Relaxed structures from a DFT study of a neutral P atom on Si's site in Cl-covered Si(001)-2×1

They can include metastable forms and reference structures, such as a clean host or a free molecule. Learned potentials proposed many of the starting structures, and made any amorphous part.

A slab (Cl16H32PSi223, net moment 1 μB), relaxed in r2SCAN+rVV10 with the first 64 atoms held:
272
Lattice="15.3748 0 0 0 15.3748 0 0 0 32.5" pbc="T T F"
H 1.133 1.922 6
H 2.711 1.922 6
H 4.977 1.922 6
H 6.554 1.922 6
H 8.82 1.922 6
H 10.398 1.922 6
H 12.664 1.922 6
H 14.242 1.922 6
H 1.133 5.766 6
H 2.711 5.766 6
H 4.977 5.766 6
H 6.554 5.766 6
H 8.82 5.766 6
H 10.398 5.766 6
H 12.664 5.766 6
H 14.242 5.766 6
H 1.133 9.609 6
H 2.711 9.609 6
H 4.977 9.609 6
H 6.554 9.609 6
H 8.82 9.609 6
H 10.398 9.609 6
H 12.664 9.609 6
H 14.242 9.609 6
H 1.133 13.453 6
H 2.711 13.453 6
H 4.977 13.453 6
H 6.554 13.453 6
H 8.82 13.453 6
H 10.398 13.453 6
H 12.664 13.453 6
H 14.242 13.453 6
Si 0 1.922 6.968
Si 3.844 1.922 6.968
Si 7.687 1.922 6.968
Si 11.531 1.922 6.968
Si 0 5.766 6.968
Si 3.844 5.766 6.968
Si 7.687 5.766 6.968
Si 11.531 5.766 6.968
Si 0 9.609 6.968
Si 3.844 9.609 6.968
Si 7.687 9.609 6.968
Si 11.531 9.609 6.968
Si 0 13.453 6.968
Si 3.844 13.453 6.968
Si 7.687 13.453 6.968
Si 11.531 13.453 6.968
Si 0 0 8.327
Si 3.844 0 8.327
Si 7.687 0 8.327
Si 11.531 0 8.327
Si 0 3.844 8.327
Si 3.844 3.844 8.327
Si 7.687 3.844 8.327
Si 11.531 3.844 8.327
Si 0 7.687 8.327
Si 3.844 7.687 8.327
Si 7.687 7.687 8.327
Si 11.531 7.687 8.327
Si 0 11.531 8.327
Si 3.844 11.531 8.327
Si 7.687 11.531 8.327
Si 11.531 11.531 8.327
Si 1.922 0 9.681
Si 5.765 0 9.687
Si 9.609 0 9.681
Si 13.453 0 9.687
Si 1.922 3.844 9.681
Si 5.765 3.844 9.687
Si 9.609 3.844 9.681
Si 13.453 3.844 9.687
Si 1.922 7.687 9.681
Si 5.765 7.687 9.687
Si 9.609 7.687 9.682
Si 13.453 7.687 9.687
Si 1.922 11.531 9.681
Si 5.765 11.531 9.687
Si 9.609 11.531 9.681
Si 13.453 11.531 9.687
Si 1.922 1.922 11.036
Si 5.765 1.922 11.048
Si 9.609 1.922 11.037
Si 13.453 1.921 11.048
Si 1.922 5.766 11.037
Si 5.765 5.766 11.048
Si 9.609 5.765 11.038
Si 13.453 5.766 11.048
Si 1.922 9.609 11.037
Si 5.765 9.609 11.048
Si 9.609 9.609 11.038
Si 13.453 9.609 11.048
Si 1.922 13.453 11.036
Si 5.765 13.453 11.048
Si 9.609 13.453 11.037
Si 13.453 13.453 11.048
Si 0.007 1.921 12.4
Si 3.836 1.922 12.401
Si 7.693 1.921 12.401
Si 11.525 1.922 12.401
Si 0.007 5.765 12.402
Si 3.837 5.766 12.402
Si 7.694 5.765 12.402
Si 11.525 5.766 12.402
Si 0.007 9.609 12.402
Si 3.837 9.61 12.402
Si 7.694 9.609 12.402
Si 11.525 9.61 12.402
Si 0.008 13.453 12.401
Si 3.836 13.453 12.401
Si 7.693 13.453 12.401
Si 11.525 13.453 12.401
Si 0.012 0 13.759
Si 3.832 0 13.759
Si 7.696 0 13.76
Si 11.522 0 13.761
Si 0.011 3.842 13.76
Si 3.833 3.844 13.761
Si 7.697 3.843 13.76
Si 11.521 3.843 13.76
Si 0.01 7.687 13.76
Si 3.833 7.688 13.761
Si 7.697 7.687 13.76
Si 11.521 7.688 13.761
Si 0.011 11.531 13.76
Si 3.833 11.532 13.761
Si 7.697 11.531 13.76
Si 11.521 11.532 13.761
Si 1.922 0 15.143
Si 5.763 0 15.096
Si 9.608 0 15.14
Si 13.456 0 15.095
Si 1.922 3.843 15.141
Si 5.765 3.843 15.098
Si 9.609 3.842 15.139
Si 13.454 3.842 15.098
Si 1.922 7.687 15.141
Si 5.765 7.687 15.098
Si 9.609 7.687 15.14
Si 13.453 7.687 15.099
Si 1.922 11.532 15.141
Si 5.765 11.532 15.099
Si 9.609 11.533 15.139
Si 13.454 11.533 15.098
Si 5.763 1.92 16.448
Si 13.455 1.919 16.448
Si 5.765 5.765 16.448
Si 13.455 5.764 16.448
Si 5.765 9.61 16.448
Si 13.455 9.61 16.448
Si 5.763 13.455 16.448
Si 13.455 13.455 16.448
Si 1.922 1.923 16.512
Si 9.608 1.921 16.508
Si 1.921 5.765 16.509
Si 9.61 5.764 16.506
Si 1.921 9.61 16.509
Si 9.61 9.611 16.506
Si 1.922 13.452 16.512
Si 9.608 13.454 16.508
Si 3.876 1.922 17.841
Si 7.653 1.918 17.835
Si 11.564 1.916 17.834
Si 15.343 1.922 17.84
Si 3.874 5.764 17.837
Si 7.656 5.763 17.835
Si 11.563 5.762 17.833
Si 15.343 5.765 17.839
Si 3.875 9.611 17.837
Si 7.656 9.612 17.834
Si 11.563 9.613 17.833
Si 15.343 9.61 17.839
Si 3.876 13.453 17.841
Si 7.653 13.457 17.835
Si 11.564 13.459 17.834
Si 15.343 13.453 17.84
Si 3.889 0 19.201
Si 7.642 0 19.199
Si 11.573 0 19.2
Si 15.328 0 19.199
Si 3.889 3.846 19.2
Si 7.639 3.84 19.19
Si 11.579 3.837 19.188
Si 15.329 3.845 19.201
Si 3.885 7.687 19.193
Si 7.644 7.687 19.187
Si 11.579 7.688 19.183
Si 15.33 7.687 19.198
Si 3.889 11.529 19.2
Si 7.639 11.536 19.19
Si 11.579 11.538 19.188
Si 15.329 11.53 19.2
Si 9.61 3.813 20.442
Si 9.614 7.687 20.447
Si 9.609 11.563 20.442
Si 1.921 0 20.464
Si 9.606 0 20.469
Si 1.922 3.843 20.464
Si 1.922 7.687 20.465
Si 1.923 11.532 20.464
Si 5.767 0 20.648
Si 13.451 0 20.646
Si 5.77 3.843 20.649
Si 13.448 3.842 20.647
Si 5.767 7.687 20.632
Si 13.447 7.688 20.64
Si 5.77 11.531 20.649
Si 13.448 11.532 20.647
Si 9.63 5.752 21.731
Si 9.631 9.623 21.731
Si 1.921 1.921 21.791
Si 9.607 1.916 21.79
Si 1.923 5.766 21.791
Si 1.923 9.609 21.791
Si 1.921 13.454 21.791
Si 9.607 13.459 21.79
Si 5.766 1.923 22.041
Si 13.449 1.922 22.04
Si 5.754 5.776 22.033
Si 13.449 5.768 22.034
Si 5.754 9.599 22.033
Si 13.448 9.606 22.035
Si 5.766 13.452 22.041
Si 13.45 13.453 22.039
Si 7.814 5.726 23.206
Si 7.814 9.649 23.204
Si 0.094 1.921 23.279
Si 3.747 1.921 23.28
Si 7.785 1.923 23.275
Si 11.429 1.913 23.277
Si 11.413 5.734 23.254
Si 0.093 5.763 23.277
Si 3.743 5.768 23.292
Si 0.092 9.612 23.276
Si 3.743 9.606 23.293
Si 11.413 9.64 23.256
Si 0.094 13.454 23.28
Si 3.747 13.454 23.28
Si 7.785 13.452 23.278
Si 11.43 13.462 23.275
P 8.432 7.686 24.201
Si 10.764 7.687 24.375
Si 0.712 0 24.493
Si 3.129 0 24.494
Si 8.403 0 24.481
Si 10.81 0 24.484
Si 0.711 3.843 24.493
Si 3.128 3.84 24.496
Si 8.411 3.84 24.491
Si 10.816 3.826 24.486
Si 0.696 7.688 24.488
Si 3.113 7.687 24.506
Si 0.711 11.532 24.493
Si 3.128 11.535 24.496
Si 8.411 11.536 24.49
Si 10.815 11.548 24.486
Cl 7.559 7.693 26.079
Cl 0.007 0.001 26.427
Cl 3.833 0 26.428
Cl 7.682 0.002 26.412
Cl 11.527 -0.001 26.416
Cl 0.009 3.845 26.429
Cl 3.83 3.84 26.432
Cl 7.677 3.89 26.411
Cl 11.542 3.863 26.412
Cl 11.2 7.685 26.383
Cl 15.322 7.687 26.408
Cl 0.01 11.529 26.429
Cl 3.831 11.536 26.432
Cl 7.677 11.482 26.41
Cl 11.541 11.514 26.412
Cl 3.787 7.688 26.452

A slab (Cl16H32PSi223, net moment 0.9 μB), relaxed in r2SCAN+rVV10 with the first 64 atoms held:
272
Lattice="15.3748 0 0 0 15.3748 0 0 0 32.5" pbc="T T F"
H 1.133 1.922 6
H 2.711 1.922 6
H 4.977 1.922 6
H 6.554 1.922 6
H 8.82 1.922 6
H 10.398 1.922 6
H 12.664 1.922 6
H 14.242 1.922 6
H 1.133 5.766 6
H 2.711 5.766 6
H 4.977 5.766 6
H 6.554 5.766 6
H 8.82 5.766 6
H 10.398 5.766 6
H 12.664 5.766 6
H 14.242 5.766 6
H 1.133 9.609 6
H 2.711 9.609 6
H 4.977 9.609 6
H 6.554 9.609 6
H 8.82 9.609 6
H 10.398 9.609 6
H 12.664 9.609 6
H 14.242 9.609 6
H 1.133 13.453 6
H 2.711 13.453 6
H 4.977 13.453 6
H 6.554 13.453 6
H 8.82 13.453 6
H 10.398 13.453 6
H 12.664 13.453 6
H 14.242 13.453 6
Si 0 1.922 6.968
Si 3.844 1.922 6.968
Si 7.687 1.922 6.968
Si 11.531 1.922 6.968
Si 0 5.766 6.968
Si 3.844 5.766 6.968
Si 7.687 5.766 6.968
Si 11.531 5.766 6.968
Si 0 9.609 6.968
Si 3.844 9.609 6.968
Si 7.687 9.609 6.968
Si 11.531 9.609 6.968
Si 0 13.453 6.968
Si 3.844 13.453 6.968
Si 7.687 13.453 6.968
Si 11.531 13.453 6.968
Si 0 0 8.327
Si 3.844 0 8.327
Si 7.687 0 8.327
Si 11.531 0 8.327
Si 0 3.844 8.327
Si 3.844 3.844 8.327
Si 7.687 3.844 8.327
Si 11.531 3.844 8.327
Si 0 7.687 8.327
Si 3.844 7.687 8.327
Si 7.687 7.687 8.327
Si 11.531 7.687 8.327
Si 0 11.531 8.327
Si 3.844 11.531 8.327
Si 7.687 11.531 8.327
Si 11.531 11.531 8.327
Si 1.921 0 9.681
Si 5.766 0 9.687
Si 9.609 0 9.681
Si 13.453 0 9.687
Si 1.922 3.844 9.681
Si 5.766 3.844 9.687
Si 9.609 3.844 9.681
Si 13.453 3.844 9.687
Si 1.922 7.687 9.681
Si 5.766 7.687 9.687
Si 9.609 7.687 9.681
Si 13.453 7.687 9.687
Si 1.922 11.531 9.681
Si 5.766 11.531 9.687
Si 9.61 11.531 9.681
Si 13.453 11.531 9.687
Si 1.922 1.922 11.037
Si 5.765 1.922 11.048
Si 9.61 1.922 11.037
Si 13.453 1.922 11.048
Si 1.921 5.766 11.038
Si 5.765 5.766 11.048
Si 9.61 5.765 11.037
Si 13.453 5.766 11.048
Si 1.921 9.609 11.037
Si 5.765 9.609 11.048
Si 9.61 9.609 11.037
Si 13.453 9.609 11.048
Si 1.92 13.453 11.038
Si 5.765 13.453 11.048
Si 9.61 13.453 11.038
Si 13.454 13.453 11.048
Si 0.006 1.922 12.401
Si 3.837 1.921 12.401
Si 7.694 1.921 12.401
Si 11.525 1.922 12.401
Si 0.006 5.765 12.403
Si 3.837 5.766 12.401
Si 7.694 5.765 12.401
Si 11.526 5.765 12.402
Si 0.006 9.609 12.401
Si 3.837 9.609 12.401
Si 7.694 9.609 12.401
Si 11.525 9.609 12.401
Si 0.005 13.453 12.405
Si 3.837 13.453 12.401
Si 7.694 13.453 12.401
Si 11.527 13.453 12.402
Si 0.009 0.002 13.763
Si 3.833 0 13.76
Si 7.698 0 13.76
Si 11.523 0.001 13.761
Si 0.009 3.843 13.761
Si 3.833 3.843 13.759
Si 7.698 3.843 13.759
Si 11.523 3.843 13.76
Si 0.01 7.688 13.761
Si 3.833 7.688 13.759
Si 7.698 7.687 13.759
Si 11.523 7.687 13.76
Si 0.008 11.529 13.762
Si 3.832 11.531 13.759
Si 7.697 11.53 13.76
Si 11.523 11.53 13.761
Si 1.922 0.001 15.141
Si 5.765 -0.001 15.096
Si 9.611 -0.001 15.138
Si 13.454 0.002 15.103
Si 1.922 3.843 15.14
Si 5.765 3.842 15.096
Si 9.61 3.842 15.138
Si 13.453 3.843 15.101
Si 1.922 7.688 15.14
Si 5.766 7.688 15.096
Si 9.61 7.688 15.138
Si 13.454 7.687 15.101
Si 1.922 11.53 15.14
Si 5.764 11.532 15.096
Si 9.611 11.531 15.138
Si 13.452 11.528 15.103
Si 5.765 1.921 16.447
Si 5.765 5.765 16.444
Si 5.764 9.61 16.447
Si 5.764 13.453 16.447
Si 13.455 13.452 16.45
Si 1.924 1.923 16.51
Si 9.612 1.921 16.506
Si 13.453 1.924 16.457
Si 1.922 5.765 16.506
Si 9.612 5.765 16.503
Si 13.456 5.765 16.451
Si 1.923 9.608 16.509
Si 9.612 9.61 16.506
Si 13.452 9.606 16.457
Si 1.918 13.452 16.506
Si 9.61 13.452 16.507
Si 3.878 1.922 17.84
Si 7.659 1.913 17.831
Si 11.557 1.922 17.844
Si 15.348 1.92 17.842
Si 3.876 5.766 17.834
Si 7.656 5.765 17.828
Si 11.563 5.765 17.836
Si 15.346 5.765 17.839
Si 3.876 9.611 17.838
Si 7.659 9.615 17.831
Si 11.557 9.609 17.844
Si 15.348 9.607 17.842
Si 3.871 13.453 17.831
Si 7.654 13.452 17.832
Si 11.565 13.453 17.835
Si 15.342 13.452 17.84
Si 3.891 3.85 19.197
Si 7.646 3.84 19.179
Si 15.337 3.844 19.199
Si 11.579 3.85 19.199
Si 3.889 7.684 19.195
Si 7.644 7.689 19.179
Si 11.576 7.681 19.2
Si 15.337 7.684 19.2
Si 3.884 11.536 19.192
Si 7.642 11.533 19.193
Si 11.577 11.535 19.197
Si 15.328 11.53 19.201
Si 3.883 15.371 19.193
Si 7.641 15.37 19.193
Si 11.576 15.371 19.198
Si 15.328 15.373 19.2
Si 1.931 3.843 20.469
Si 9.602 3.824 20.456
Si 1.929 7.687 20.468
Si 9.597 7.704 20.456
Si 1.922 11.532 20.464
Si 9.609 11.544 20.457
Si 1.92 15.373 20.463
Si 9.607 15.36 20.457
Si 5.78 3.833 20.634
Si 13.457 3.841 20.643
Si 5.78 7.698 20.633
Si 13.457 7.688 20.643
Si 5.759 11.543 20.634
Si 13.449 11.533 20.649
Si 5.762 15.362 20.635
Si 13.451 15.37 20.649
Si 1.922 1.919 21.791
Si 9.614 1.906 21.769
Si 1.958 5.765 21.796
Si 9.635 5.763 21.757
Si 1.922 9.611 21.79
Si 9.612 9.624 21.768
Si 1.918 13.452 21.792
Si 9.604 13.451 21.796
Si 5.75 1.91 22.021
Si 13.452 1.921 22.039
Si 5.783 5.768 22.007
Si 13.469 5.764 22.023
Si 5.747 9.62 22.019
Si 13.45 9.606 22.04
Si 5.763 13.453 22.039
Si 13.448 13.452 22.044
Si 7.776 1.904 23.228
P 7.826 5.765 23.194
Si 7.773 9.622 23.227
Si 0.098 1.92 23.28
Si 3.745 1.916 23.281
Si 11.424 1.914 23.269
Si 0.115 5.766 23.275
Si 3.785 5.764 23.314
Si 11.446 5.76 23.273
Si 0.096 9.61 23.279
Si 3.744 9.613 23.281
Si 11.421 9.614 23.27
Si 11.428 13.448 23.283
Si 0.093 13.453 23.282
Si 3.745 13.451 23.278
Si 7.778 13.453 23.284
Si 8.409 3.834 24.383
Si 8.4 7.692 24.38
Si 0.712 -0.001 24.495
Si 8.399 0.011 24.484
Si 10.808 -0.001 24.487
Si 0.719 3.843 24.489
Si 3.138 3.834 24.503
Si 10.809 3.841 24.459
Si 0.717 7.688 24.489
Si 3.136 7.695 24.504
Si 10.802 7.682 24.455
Si 0.713 11.531 24.494
Si 3.128 11.534 24.495
Si 8.397 11.517 24.483
Si 10.806 11.526 24.488
Si 3.128 15.37 24.495
Cl 7.573 3.98 26.248
Cl 7.56 7.546 26.244
Cl 0.005 0.004 26.429
Cl 7.676 0.044 26.412
Cl 11.515 0.011 26.421
Cl 0.002 3.849 26.42
Cl 3.815 3.823 26.448
Cl 11.44 3.86 26.419
Cl 11.417 7.668 26.419
Cl 15.37 7.682 26.418
Cl 0.007 11.527 26.429
Cl 3.836 11.532 26.429
Cl 7.676 11.485 26.412
Cl 11.518 11.516 26.421
Cl 3.834 15.371 26.43
Cl 3.808 7.704 26.45

A slab (Cl16H32PSi223, net moment 0.8 μB), relaxed in r2SCAN+rVV10 with the first 64 atoms held:
272
Lattice="15.3748 0 0 0 15.3748 0 0 0 32.5" pbc="T T F"
H 1.133 1.922 6
H 2.711 1.922 6
H 4.977 1.922 6
H 6.554 1.922 6
H 8.82 1.922 6
H 10.398 1.922 6
H 12.664 1.922 6
H 14.242 1.922 6
H 1.133 5.766 6
H 2.711 5.766 6
H 4.977 5.766 6
H 6.554 5.766 6
H 8.82 5.766 6
H 10.398 5.766 6
H 12.664 5.766 6
H 14.242 5.766 6
H 1.133 9.609 6
H 2.711 9.609 6
H 4.977 9.609 6
H 6.554 9.609 6
H 8.82 9.609 6
H 10.398 9.609 6
H 12.664 9.609 6
H 14.242 9.609 6
H 1.133 13.453 6
H 2.711 13.453 6
H 4.977 13.453 6
H 6.554 13.453 6
H 8.82 13.453 6
H 10.398 13.453 6
H 12.664 13.453 6
H 14.242 13.453 6
Si 0 1.922 6.968
Si 3.844 1.922 6.968
Si 7.687 1.922 6.968
Si 11.531 1.922 6.968
Si 0 5.766 6.968
Si 3.844 5.766 6.968
Si 7.687 5.766 6.968
Si 11.531 5.766 6.968
Si 0 9.609 6.968
Si 3.844 9.609 6.968
Si 7.687 9.609 6.968
Si 11.531 9.609 6.968
Si 0 13.453 6.968
Si 3.844 13.453 6.968
Si 7.687 13.453 6.968
Si 11.531 13.453 6.968
Si 0 0 8.327
Si 3.844 0 8.327
Si 7.687 0 8.327
Si 11.531 0 8.327
Si 0 3.844 8.327
Si 3.844 3.844 8.327
Si 7.687 3.844 8.327
Si 11.531 3.844 8.327
Si 0 7.687 8.327
Si 3.844 7.687 8.327
Si 7.687 7.687 8.327
Si 11.531 7.687 8.327
Si 0 11.531 8.327
Si 3.844 11.531 8.327
Si 7.687 11.531 8.327
Si 11.531 11.531 8.327
Si 1.922 0 9.681
Si 5.766 0 9.687
Si 9.609 0 9.681
Si 13.453 -0.001 9.686
Si 1.922 3.844 9.681
Si 5.766 3.844 9.687
Si 9.609 3.843 9.681
Si 13.453 3.843 9.687
Si 1.922 7.688 9.681
Si 5.766 7.687 9.687
Si 9.609 7.688 9.681
Si 13.453 7.688 9.687
Si 1.922 11.531 9.681
Si 5.766 11.531 9.687
Si 9.609 11.532 9.681
Si 13.453 11.532 9.687
Si 1.922 1.922 11.037
Si 5.766 1.922 11.048
Si 9.61 1.921 11.037
Si 13.453 1.921 11.047
Si 1.921 5.766 11.037
Si 5.766 5.766 11.048
Si 9.61 5.765 11.037
Si 13.453 5.766 11.047
Si 1.921 9.61 11.037
Si 5.766 9.609 11.048
Si 9.609 9.61 11.037
Si 13.453 9.61 11.047
Si 1.922 13.453 11.038
Si 5.766 13.453 11.049
Si 9.609 13.453 11.038
Si 13.453 13.453 11.049
Si 0.006 1.921 12.402
Si 3.838 1.921 12.401
Si 7.694 1.922 12.401
Si 11.526 1.92 12.401
Si 0.006 5.766 12.401
Si 3.837 5.766 12.401
Si 7.694 5.766 12.401
Si 11.525 5.765 12.402
Si 0.005 9.611 12.401
Si 3.838 9.61 12.401
Si 7.694 9.61 12.401
Si 11.525 9.61 12.402
Si 0.007 13.454 12.403
Si 3.837 13.453 12.403
Si 7.694 13.453 12.403
Si 11.524 13.452 12.403
Si 0.011 0.001 13.763
Si 3.834 0 13.761
Si 7.698 0.001 13.761
Si 11.521 0 13.762
Si 0.009 3.843 13.759
Si 3.834 3.844 13.759
Si 7.698 3.844 13.759
Si 11.523 3.842 13.759
Si 0.009 7.689 13.759
Si 3.833 7.688 13.759
Si 7.698 7.687 13.759
Si 11.522 7.688 13.759
Si 0.01 11.531 13.762
Si 3.834 11.53 13.761
Si 7.698 11.531 13.761
Si 11.52 11.53 13.763
Si 1.924 0.002 15.144
Si 5.765 0.001 15.099
Si 9.609 0.001 15.141
Si 13.453 -0.001 15.099
Si 1.921 3.843 15.137
Si 5.766 3.843 15.096
Si 9.611 3.841 15.137
Si 13.454 3.843 15.098
Si 1.921 7.69 15.136
Si 5.765 7.688 15.096
Si 9.61 7.688 15.137
Si 13.453 7.688 15.098
Si 1.922 11.531 15.141
Si 5.766 11.531 15.099
Si 9.607 11.529 15.144
Si 13.453 11.532 15.099
Si 13.453 1.921 16.449
Si 5.766 5.766 16.445
Si 13.453 5.766 16.447
Si 13.453 9.61 16.449
Si 1.924 1.927 16.512
Si 5.766 1.924 16.45
Si 9.61 1.924 16.51
Si 1.917 5.767 16.501
Si 9.615 5.764 16.501
Si 1.922 9.608 16.51
Si 5.765 9.608 16.45
Si 9.608 9.604 16.512
Si 1.92 13.453 16.509
Si 5.766 13.453 16.45
Si 9.611 13.453 16.509
Si 13.453 13.453 16.452
Si 3.882 1.925 17.845
Si 7.652 1.919 17.841
Si 11.564 1.92 17.839
Si 15.343 1.919 17.839
Si 3.869 5.768 17.827
Si 7.662 5.763 17.827
Si 11.562 5.766 17.837
Si 15.344 5.765 17.836
Si 3.879 9.612 17.841
Si 7.649 9.606 17.845
Si 11.563 9.612 17.839
Si 15.342 9.611 17.838
Si 3.873 13.455 17.837
Si 7.658 13.451 17.837
Si 11.563 13.455 17.842
Si 15.344 13.451 17.841
Si 3.888 0.002 19.198
Si 11.58 0.002 19.202
Si 11.582 3.843 19.193
Si 15.325 3.842 19.194
Si 3.882 3.859 19.195
Si 7.653 3.851 19.192
Si 3.878 7.68 19.191
Si 7.649 7.672 19.195
Si 11.581 7.689 19.194
Si 15.324 7.688 19.193
Si 3.885 11.534 19.197
Si 7.644 11.53 19.198
Si 11.578 11.533 19.201
Si 15.326 11.529 19.202
Si 7.646 15.372 19.197
Si 15.329 15.373 19.2
Si 1.916 3.837 20.457
Si 9.615 3.836 20.456
Si 1.917 7.695 20.456
Si 9.615 7.693 20.458
Si 1.919 11.535 20.465
Si 9.609 11.535 20.464
Si 1.923 15.371 20.463
Si 9.612 15.37 20.465
Si 5.766 0.006 20.637
Si 5.772 3.834 20.628
Si 13.455 3.843 20.649
Si 5.76 7.697 20.628
Si 13.452 7.688 20.649
Si 5.765 11.525 20.637
Si 13.454 0.003 20.654
Si 13.453 11.528 20.654
Si 1.924 1.918 21.79
Si 9.61 1.918 21.791
Si 1.926 5.767 21.764
Si 9.606 5.764 21.764
Si 1.922 9.613 21.791
Si 9.607 9.613 21.79
Si 1.921 13.454 21.797
Si 9.611 13.452 21.797
Si 5.77 1.925 22.045
Si 13.455 1.927 22.048
P 5.766 5.766 22.009
Si 13.453 5.765 22.041
Si 5.763 9.606 22.044
Si 13.452 9.604 22.048
Si 5.766 13.453 22.042
Si 13.453 13.453 22.044
Si 3.752 5.769 23.248
Si 0.107 1.926 23.287
Si 3.754 1.905 23.275
Si 7.783 1.909 23.28
Si 11.431 1.92 23.286
Si 0.115 5.766 23.275
Si 7.78 5.761 23.25
Si 11.417 5.764 23.275
Si 0.102 9.61 23.287
Si 3.749 9.622 23.279
Si 7.778 9.626 23.275
Si 11.426 9.605 23.287
Si 0.097 13.454 23.287
Si 3.748 13.452 23.283
Si 7.783 13.453 23.284
Si 11.435 13.451 23.287
Si 0.717 0.001 24.502
Si 3.174 3.838 24.473
Si 8.368 3.838 24.481
Si 10.79 3.848 24.486
Si 0.751 3.852 24.485
Si 0.743 7.682 24.485
Si 3.165 7.693 24.479
Si 8.359 7.693 24.474
Si 10.781 7.678 24.486
Si 0.714 11.534 24.502
Si 3.128 11.537 24.502
Si 8.401 11.537 24.502
Si 10.815 11.53 24.502
Si 3.132 15.368 24.501
Si 8.404 15.369 24.502
Si 10.819 15.372 24.502
Cl 0.012 0.007 26.436
Cl 3.846 0.007 26.433
Cl 7.694 0.006 26.435
Cl 11.528 0.003 26.435
Cl 0.074 3.862 26.43
Cl 3.887 3.867 26.402
Cl 7.658 3.864 26.411
Cl 11.478 3.857 26.427
Cl 0.058 7.673 26.427
Cl 3.877 7.666 26.408
Cl 7.648 7.664 26.404
Cl 11.461 7.669 26.43
Cl 0.006 11.528 26.436
Cl 3.839 11.525 26.434
Cl 7.687 11.523 26.433
Cl 11.522 11.522 26.436
